Relaxed structures: amorphous Ti91Al9 oxide

A learned potential made each cell by melting and quenching, and DFT then relaxed it at 0 K.

A cell of the glass, with its volume free (Al4O68Ti31), relaxed in r2SCAN+rVV10:
103
Lattice="10.385 0 0 0 10.385 0 0 0 10.385" pbc="T T T"
O 2.122 4.203 0.11
O 4.488 5.606 0.109
Ti 5.274 0.994 0.159
O 4.28 2.986 0.178
Ti 5.943 4.102 0.162
Ti 2.729 8.804 0.298
O 6.764 2.4 0.359
O 1.175 10.03 0.443
Ti 8.01 9.194 0.468
O 8.85 0.641 0.678
O 0.706 1.948 0.668
O 10.189 5.596 0.796
O 6.803 7.7 1.002
Ti 0.391 3.833 1.066
O 4.216 8.129 1.254
Ti 0.278 7.414 1.416
Ti 3.282 4.32 1.58
Ti 0.099 0.402 1.718
O 9.713 8.954 1.682
O 4.777 0.643 1.851
O 9.181 3.103 1.917
O 5.409 4.479 1.972
O 1.933 8.238 2.013
O 7.447 9.636 2.356
O 3.355 2.795 2.498
O 1.33 4.169 2.567
O 3.018 5.832 2.705
O 1.658 0.578 2.803
Ti 3.483 1.116 3.011
Ti 6.89 7.972 3.008
O 7.607 6.197 3.061
O 0.117 6.721 3.107
Ti 3.424 7.808 3.135
Ti 5.955 5.234 3.467
O 5.271 7.069 3.49
O 9.646 0.949 3.552
Ti 8.834 3.053 3.746
O 7.304 1.545 3.928
Ti 1.394 5.554 3.906
O 7.203 3.896 3.95
O 3.726 9.502 3.996
O 9.727 4.592 4.147
O 8.469 8.198 4.189
Ti 7.938 10.221 4.242
O 4.611 1.459 4.416
O 4.81 4.106 4.467
Ti 8.924 6.395 4.531
O 2.321 7.257 4.483
Ti 0.795 0.66 4.567
O 6.279 9.392 4.577
O 0.837 9.336 4.719
O 2.052 2.128 4.788
Ti 6.06 2.567 4.902
Ti 4.823 10.189 5.42
O 2.192 4.883 5.518
O 0.188 6.405 5.629
Al 1.136 7.952 5.717
O 8.956 2.762 5.815
O 7.535 6.139 5.766
Al 3.881 4.585 5.854
O 8.48 10.335 6
O 6.024 1.215 6.269
O 4.812 5.985 6.357
O 0.625 0.985 6.469
Ti 2.059 2.311 6.547
O 6.354 3.678 6.462
O 3.271 0.655 6.593
O 4.483 8.916 6.892
O 3.697 3.233 6.968
O 2.178 7.324 7.041
O 10.375 8.643 7.003
Al 1.284 5.531 7.102
O 0.717 3.746 7.225
Ti 6.628 5.443 7.176
Ti 9.627 10.315 7.345
Ti 9.28 3.219 7.449
Ti 3.952 7.14 7.557
Al 6.052 2.355 7.707
O 8.291 4.843 7.897
O 2.922 5.365 8.159
Ti 3.673 10.202 8.153
O 0.036 6.212 8.333
O 7.739 2.206 8.377
O 5.906 6.764 8.465
O 1.79 9.821 8.502
O 5.014 1.189 8.606
O 10.009 1.483 8.643
O 2.376 2.179 8.693
O 5.483 3.95 8.675
Ti 0.1 8.015 8.792
Ti 3.458 3.761 8.962
O 9.162 9.468 8.968
O 3.9 8.117 9.216
Ti 1.248 1.01 9.483
Ti 9.013 5.578 9.649
O 9.571 3.699 9.752
O 3.548 0.092 10.133
Ti 8.535 2.166 10.112
O 9.1 7.448 10.115
O 1.373 7.59 10.117
O 6.535 10.043 10.19
Ti 5.308 7.184 10.285
O 7.341 5.245 10.357
